Relaxed structures: CuIn2PSe2

In CuIn2PSe2, every In atom was replaced by Al, Ga or Y. Each began in the structure of CuIn2PSe2, and the atoms and the lattice relaxed within its symmetry.

CuIn2PSe2 (I-4m2), relaxed in PBEsol (our DFT code):
{"group": "I-4m2", "cell": {"a": 4.125, "c": 17.295}, "sites": [["Cu", "2a", 0, 0, 0], ["In", "4e", 0, 0, 0.3354], ["P", "2c", 0, 0.5, 0.25], ["Se", "4f", 0, 0.5, 0.571]]}

CuIn2PSe2 (I-4m2), relaxed in LAK (VASP):
{"group": "I-4m2", "cell": {"a": 4.211, "c": 17.729}, "sites": [["Cu", "2a", 0, 0, 0], ["In", "4e", 0, 0, 0.3342], ["P", "2c", 0, 0.5, 0.25], ["Se", "4f", 0, 0.5, 0.5745]]}

CuIn2PSe2 (I-4m2), relaxed in LDA (CP2K):
{"group": "I-4m2", "cell": {"a": 4.096, "c": 17.22}, "sites": [["Cu", "2a", 0, 0, 0], ["In", "4e", 0, 0, 0.3353], ["P", "2c", 0, 0.5, 0.25], ["Se", "4f", 0, 0.5, 0.5711]]}

CuAl2PSe2 (I-4m2), relaxed in PBEsol (our DFT code):
{"group": "I-4m2", "cell": {"a": 3.89, "c": 16.647}, "sites": [["Al", "4e", 0, 0, 0.3311], ["Cu", "2a", 0, 0, 0], ["P", "2c", 0, 0.5, 0.25], ["Se", "4f", 0, 0.5, 0.5823]]}

CuAl2PSe2 (I-4m2), relaxed in LDA (CP2K):
{"group": "I-4m2", "cell": {"a": 3.862, "c": 16.553}, "sites": [["Al", "4e", 0, 0, 0.331], ["Cu", "2a", 0, 0, 0], ["P", "2c", 0, 0.5, 0.25], ["Se", "4f", 0, 0.5, 0.5825]]}

CuGa2PSe2 (I-4m2), relaxed in PBEsol (our DFT code):
{"group": "I-4m2", "cell": {"a": 3.889, "c": 16.667}, "sites": [["Cu", "2a", 0, 0, 0], ["Ga", "4e", 0, 0, 0.3302], ["P", "2c", 0, 0.5, 0.25], ["Se", "4f", 0, 0.5, 0.5811]]}

CuGa2PSe2 (I-4m2), relaxed in LDA (CP2K):
{"group": "I-4m2", "cell": {"a": 3.864, "c": 16.582}, "sites": [["Cu", "2a", 0, 0, 0], ["Ga", "4e", 0, 0, 0.3301], ["P", "2c", 0, 0.5, 0.25], ["Se", "4f", 0, 0.5, 0.5812]]}

CuY2PSe2 (I-4m2), relaxed in PBEsol (our DFT code):
{"group": "I-4m2", "cell": {"a": 4.322, "c": 17.504}, "sites": [["Cu", "2a", 0, 0, 0], ["P", "2c", 0, 0.5, 0.25], ["Se", "4f", 0, 0.5, 0.5657], ["Y", "4e", 0, 0, 0.3412]]}

CuY2PSe2 (I-4m2), relaxed in LAK (VASP):
{"group": "I-4m2", "cell": {"a": 4.431, "c": 17.901}, "sites": [["Cu", "2a", 0, 0, 0], ["P", "2c", 0, 0.5, 0.25], ["Se", "4f", 0, 0.5, 0.5692], ["Y", "4e", 0, 0, 0.3398]]}

CuY2PSe2 (I-4m2), relaxed in LDA (CP2K):
{"group": "I-4m2", "cell": {"a": 4.263, "c": 17.49}, "sites": [["Cu", "2a", 0, 0, 0], ["P", "2c", 0, 0.5, 0.25], ["Se", "4f", 0, 0.5, 0.5663], ["Y", "4e", 0, 0, 0.3407]]}

CuGa2PSe2 (I-4m2), held on the lattice of CuIn2PSe2, relaxed in r2SCAN (our DFT code):
{"group": "I-4m2", "cell": {"a": 4.149, "c": 17.417}, "sites": [["Cu", "2a", 0, 0, 0], ["Ga", "4e", 0, 0, 0.329], ["P", "2c", 0, 0.5, 0.25], ["Se", "4f", 0, 0.5, 0.5842]]}

CuGa2PSe2 (I-4m2), held on the lattice of CuIn2PSe2, relaxed in PBEsol (our DFT code):
{"group": "I-4m2", "cell": {"a": 4.125, "c": 17.295}, "sites": [["Cu", "2a", 0, 0, 0], ["Ga", "4e", 0, 0, 0.3299], ["P", "2c", 0, 0.5, 0.25], ["Se", "4f", 0, 0.5, 0.5817]]}

CuGa2PSe2 (I-4m2), held on the lattice of CuIn2PSe2, relaxed in LDA (CP2K):
{"group": "I-4m2", "cell": {"a": 4.096, "c": 17.219}, "sites": [["Cu", "2a", 0, 0, 0], ["Ga", "4e", 0, 0, 0.33], ["P", "2c", 0, 0.5, 0.25], ["Se", "4f", 0, 0.5, 0.5816]]}
